Relaxed structures from a DFT study of HCO adsorbed on Si-terminated Mo3Si(110)

They can include metastable forms and reference structures, such as a clean host or a free molecule. Learned potentials proposed many of the starting structures, and made any amorphous part.

A slab (CHMo48OSi24), relaxed in rev-vdW-DF2 with the first 32 atoms held:
75
Lattice="11.9807 0 0 -3.9936 11.2955 0 0 0 22.5" pbc="T T F"
Si 5.99 0 6
Si 9.984 1.412 6
Si 1.997 2.824 6
Si 5.99 4.236 6
Si -1.997 5.648 6
Si 1.997 7.06 6
Si 5.99 8.472 6
Si -1.997 9.884 6
Mo 0.499 0.706 6.865
Mo 3.494 0.706 6.865
Mo -0.499 3.53 6.865
Mo 8.486 3.53 6.865
Mo 4.493 6.354 6.865
Mo 7.488 6.354 6.865
Mo 0.499 9.178 6.865
Mo 3.494 9.178 6.865
Mo 7.987 0.706 7.729
Mo 5.99 2.118 7.729
Mo 3.994 3.53 7.729
Mo 1.997 4.942 7.729
Mo 0 6.354 7.729
Mo -1.997 7.766 7.729
Mo 7.987 9.178 7.729
Mo 5.99 10.589 7.729
Mo 1.498 2.118 8.594
Mo 10.483 2.118 8.594
Mo 6.489 4.942 8.594
Mo 9.485 4.942 8.594
Mo 2.496 7.766 8.594
Mo 5.491 7.766 8.594
Mo -1.498 10.589 8.594
Mo 1.498 10.589 8.594
Si -0.005 0.02 9.442
Si 3.989 1.401 9.437
Si 7.997 2.829 9.44
Si -0.003 4.231 9.423
Si 4.008 5.662 9.444
Si 7.972 7.044 9.443
Si 0.012 8.476 9.425
Si 3.993 9.884 9.426
Mo 6.563 0.778 10.331
Mo 5.453 3.437 10.31
Mo 2.563 3.617 10.315
Mo 1.444 6.27 10.317
Mo -1.438 6.44 10.314
Mo -2.565 9.09 10.306
Mo 6.519 9.267 10.319
Mo 9.408 0.621 10.389
Mo 0.038 2.156 11.139
Mo 10.003 3.547 11.138
Mo -0.025 10.568 11.126
Mo 1.999 0.713 11.158
Mo 7.992 4.93 11.18
Mo 5.991 6.34 11.161
Mo 4.005 7.773 11.175
Mo 2.001 9.18 11.152
Mo 4.457 2.058 12.102
Mo 0.463 4.885 12.112
Mo 3.558 5.01 12.104
Mo 8.449 7.71 12.108
Mo -0.451 7.832 12.093
Mo 7.543 10.664 12.081
Mo 7.623 2.158 12.206
Mo 4.327 10.435 12.208
Si 5.901 0.056 12.659
Si 10.099 1.437 12.718
Si 2.061 2.9 12.69
Si 5.967 4.142 12.702
Si -1.944 5.707 12.685
Si 1.955 6.997 12.684
Si 6.063 8.521 12.697
Si -2.041 9.821 12.679
C 8.5 1.235 13.952
O 4.337 11.192 14.095
H 8.592 1.775 14.913

A slab (CHMo48OSi24), relaxed in rev-vdW-DF2 with the first 32 atoms held:
75
Lattice="11.9807 0 0 -3.9936 11.2955 0 0 0 22.5" pbc="T T F"
Si 5.99 0 6
Si 9.984 1.412 6
Si 1.997 2.824 6
Si 5.99 4.236 6
Si -1.997 5.648 6
Si 1.997 7.06 6
Si 5.99 8.472 6
Si -1.997 9.884 6
Mo 0.499 0.706 6.865
Mo 3.494 0.706 6.865
Mo -0.499 3.53 6.865
Mo 8.486 3.53 6.865
Mo 4.493 6.354 6.865
Mo 7.488 6.354 6.865
Mo 0.499 9.178 6.865
Mo 3.494 9.178 6.865
Mo 7.987 0.706 7.729
Mo 5.99 2.118 7.729
Mo 3.994 3.53 7.729
Mo 1.997 4.942 7.729
Mo 0 6.354 7.729
Mo -1.997 7.766 7.729
Mo 7.987 9.178 7.729
Mo 5.99 10.589 7.729
Mo 1.498 2.118 8.594
Mo 10.483 2.118 8.594
Mo 6.489 4.942 8.594
Mo 9.485 4.942 8.594
Mo 2.496 7.766 8.594
Mo 5.491 7.766 8.594
Mo -1.498 10.589 8.594
Mo 1.498 10.589 8.594
Si 0.004 0.019 9.44
Si 3.987 1.401 9.438
Si -0.004 4.231 9.43
Si 4.007 5.665 9.442
Si 7.973 7.049 9.441
Si 0.011 8.477 9.426
Si 3.99 9.875 9.414
Si 8 2.833 9.452
Mo 6.551 0.785 10.315
Mo 5.452 3.439 10.322
Mo 2.558 3.62 10.316
Mo 1.439 6.273 10.322
Mo -1.44 6.441 10.316
Mo -2.558 9.091 10.315
Mo 6.533 9.266 10.315
Mo 9.418 0.63 10.356
Mo 9.995 3.541 11.138
Mo -0.022 10.565 11.141
Mo 2.001 0.707 11.158
Mo 0.031 2.146 11.159
Mo 7.992 4.949 11.171
Mo 5.99 6.354 11.167
Mo 3.998 7.773 11.174
Mo 1.996 9.175 11.165
Mo 4.443 2.058 12.106
Mo 0.46 4.876 12.109
Mo 3.553 5.013 12.102
Mo 8.442 7.707 12.109
Mo -0.455 7.824 12.101
Mo 7.549 10.659 12.09
Mo 7.552 2.198 12.152
Mo 4.372 10.495 12.171
Si 5.965 0.081 12.648
Si 10.084 1.383 12.676
Si 2.065 2.899 12.693
Si 5.962 4.169 12.701
Si -1.948 5.705 12.688
Si 1.954 6.991 12.692
Si 6.043 8.549 12.701
Si -2.043 9.814 12.689
C 8.014 0.426 13.828
O 8.819 1.598 13.936
H 7.478 0.303 14.782

A slab (CHMo48OSi24), relaxed in rev-vdW-DF2 with the first 32 atoms held:
75
Lattice="11.9807 0 0 -3.9936 11.2955 0 0 0 22.5" pbc="T T F"
Si 5.99 0 6
Si 9.984 1.412 6
Si 1.997 2.824 6
Si 5.99 4.236 6
Si -1.997 5.648 6
Si 1.997 7.06 6
Si 5.99 8.472 6
Si -1.997 9.884 6
Mo 0.499 0.706 6.865
Mo 3.494 0.706 6.865
Mo -0.499 3.53 6.865
Mo 8.486 3.53 6.865
Mo 4.493 6.354 6.865
Mo 7.488 6.354 6.865
Mo 0.499 9.178 6.865
Mo 3.494 9.178 6.865
Mo 7.987 0.706 7.729
Mo 5.99 2.118 7.729
Mo 3.994 3.53 7.729
Mo 1.997 4.942 7.729
Mo 0 6.354 7.729
Mo -1.997 7.766 7.729
Mo 7.987 9.178 7.729
Mo 5.99 10.589 7.729
Mo 1.498 2.118 8.594
Mo 10.483 2.118 8.594
Mo 6.489 4.942 8.594
Mo 9.485 4.942 8.594
Mo 2.496 7.766 8.594
Mo 5.491 7.766 8.594
Mo -1.498 10.589 8.594
Mo 1.498 10.589 8.594
Si 0.01 0.005 9.424
Si 3.991 1.404 9.417
Si 7.99 2.843 9.44
Si -0.007 4.225 9.438
Si 7.984 7.055 9.428
Si 0.014 8.488 9.442
Si 3.979 9.873 9.44
Si 4.006 5.658 9.453
Mo 9.421 0.618 10.313
Mo 6.532 0.795 10.315
Mo 2.557 3.609 10.316
Mo 1.46 6.262 10.323
Mo -1.436 6.443 10.316
Mo -2.554 9.097 10.322
Mo 6.547 9.265 10.316
Mo 5.424 3.454 10.358
Mo -0.023 2.091 11.137
Mo 6.002 6.367 11.135
Mo 1.996 0.701 11.163
Mo 9.987 3.53 11.157
Mo 8.02 4.971 11.159
Mo 4 7.774 11.172
Mo 1.997 9.177 11.168
Mo 0.005 10.596 11.175
Mo 7.551 2.186 12.089
Mo 0.449 4.879 12.106
Mo 8.447 7.7 12.109
Mo -0.439 7.836 12.101
Mo 4.448 10.53 12.108
Mo 7.532 10.647 12.101
Mo 4.369 2.028 12.175
Mo 3.553 5.012 12.16
Si 1.96 2.895 12.646
Si 6.042 0.08 12.702
Si 9.939 1.341 12.687
Si 6.103 4.208 12.673
Si -1.929 5.722 12.693
Si 1.97 6.989 12.703
Si 6.039 8.528 12.688
Si -2.039 9.814 12.692
C 4.027 3.281 13.823
O 4.854 4.436 13.934
H 3.479 3.18 14.771

A slab (CHMo48OSi24), relaxed in rev-vdW-DF2 with the first 32 atoms held:
75
Lattice="11.9807 0 0 -3.9936 11.2955 0 0 0 22.5" pbc="T T F"
Si 5.99 0 6
Si 9.984 1.412 6
Si 1.997 2.824 6
Si 5.99 4.236 6
Si -1.997 5.648 6
Si 1.997 7.06 6
Si 5.99 8.472 6
Si -1.997 9.884 6
Mo 0.499 0.706 6.865
Mo 3.494 0.706 6.865
Mo -0.499 3.53 6.865
Mo 8.486 3.53 6.865
Mo 4.493 6.354 6.865
Mo 7.488 6.354 6.865
Mo 0.499 9.178 6.865
Mo 3.494 9.178 6.865
Mo 7.987 0.706 7.729
Mo 5.99 2.118 7.729
Mo 3.994 3.53 7.729
Mo 1.997 4.942 7.729
Mo 0 6.354 7.729
Mo -1.997 7.766 7.729
Mo 7.987 9.178 7.729
Mo 5.99 10.589 7.729
Mo 1.498 2.118 8.594
Mo 10.483 2.118 8.594
Mo 6.489 4.942 8.594
Mo 9.485 4.942 8.594
Mo 2.496 7.766 8.594
Mo 5.491 7.766 8.594
Mo -1.498 10.589 8.594
Mo 1.498 10.589 8.594
Si 0.013 0.007 9.443
Si 3.982 1.398 9.438
Si 7.996 2.838 9.429
Si -0.01 4.224 9.441
Si 3.997 5.659 9.437
Si 7.987 7.055 9.441
Si 0.004 8.472 9.436
Si 3.983 9.874 9.432
Mo 9.423 0.622 10.316
Mo 6.55 0.792 10.315
Mo 5.427 3.443 10.317
Mo 2.554 3.612 10.315
Mo 1.417 6.288 10.323
Mo -1.431 6.437 10.314
Mo -2.524 9.094 10.348
Mo 6.543 9.263 10.308
Mo 0.011 10.592 11.145
Mo 2.001 0.71 11.163
Mo -0.005 2.113 11.16
Mo 9.978 3.529 11.157
Mo 7.985 4.927 11.156
Mo 5.986 6.341 11.155
Mo 4.002 7.764 11.154
Mo 2.004 9.171 11.155
Mo 4.45 2.05 12.107
Mo 7.534 2.183 12.103
Mo 0.438 4.878 12.099
Mo 3.536 4.992 12.109
Mo 8.421 7.661 12.052
Mo 4.451 10.523 12.101
Mo 7.496 10.659 12.103
Mo -0.361 7.935 12.191
Si 6.043 0.066 12.68
Si 9.931 1.357 12.691
Si 2.034 2.889 12.684
Si 5.944 4.165 12.688
Si -1.943 5.733 12.686
Si 1.989 6.971 12.688
Si 6.035 8.528 12.68
Si -2.147 9.877 12.775
C -0.728 9.517 13.958
O -0.366 8.306 14.257
H -0.123 10.348 14.374

A slab (CHMo48OSi24), relaxed in rev-vdW-DF2 with the first 32 atoms held:
75
Lattice="11.9807 0 0 -3.9936 11.2955 0 0 0 22.5" pbc="T T F"
Si 5.99 0 6
Si 9.984 1.412 6
Si 1.997 2.824 6
Si 5.99 4.236 6
Si -1.997 5.648 6
Si 1.997 7.06 6
Si 5.99 8.472 6
Si -1.997 9.884 6
Mo 0.499 0.706 6.865
Mo 3.494 0.706 6.865
Mo -0.499 3.53 6.865
Mo 8.486 3.53 6.865
Mo 4.493 6.354 6.865
Mo 7.488 6.354 6.865
Mo 0.499 9.178 6.865
Mo 3.494 9.178 6.865
Mo 7.987 0.706 7.729
Mo 5.99 2.118 7.729
Mo 3.994 3.53 7.729
Mo 1.997 4.942 7.729
Mo 0 6.354 7.729
Mo -1.997 7.766 7.729
Mo 7.987 9.178 7.729
Mo 5.99 10.589 7.729
Mo 1.498 2.118 8.594
Mo 10.483 2.118 8.594
Mo 6.489 4.942 8.594
Mo 9.485 4.942 8.594
Mo 2.496 7.766 8.594
Mo 5.491 7.766 8.594
Mo -1.498 10.589 8.594
Mo 1.498 10.589 8.594
Si 0.013 0.008 9.438
Si 3.985 1.406 9.423
Si 7.987 2.833 9.436
Si -0.004 4.222 9.433
Si 4.002 5.646 9.444
Si 7.976 7.055 9.424
Si 0.011 8.485 9.441
Si 3.976 9.869 9.445
Mo 9.421 0.621 10.311
Mo 6.521 0.797 10.325
Mo 5.431 3.439 10.332
Mo 1.46 6.268 10.306
Mo -1.437 6.449 10.312
Mo -2.559 9.1 10.316
Mo 6.543 9.264 10.318
Mo 2.567 3.587 10.363
Mo -0.035 2.104 11.138
Mo 7.997 4.965 11.129
Mo 5.984 6.361 11.147
Mo 2 0.729 11.173
Mo 9.971 3.538 11.152
Mo 3.987 7.757 11.179
Mo 1.988 9.164 11.163
Mo 0.002 10.598 11.169
Mo 7.526 2.202 12.098
Mo 0.405 4.907 12.053
Mo 8.436 7.716 12.108
Mo -0.458 7.839 12.105
Mo 4.449 10.531 12.108
Mo 7.525 10.66 12.101
Mo 4.405 1.951 12.169
Mo 3.581 4.937 12.201
Si 6.058 0.035 12.701
Si 9.915 1.35 12.684
Si 1.841 2.903 12.748
Si 6.037 4.224 12.677
Si -1.981 5.729 12.682
Si 1.949 6.965 12.698
Si 6.033 8.535 12.689
Si -2.048 9.832 12.683
C 3.238 3.475 13.934
O 4.151 2.453 14.084
H 2.989 3.994 14.874
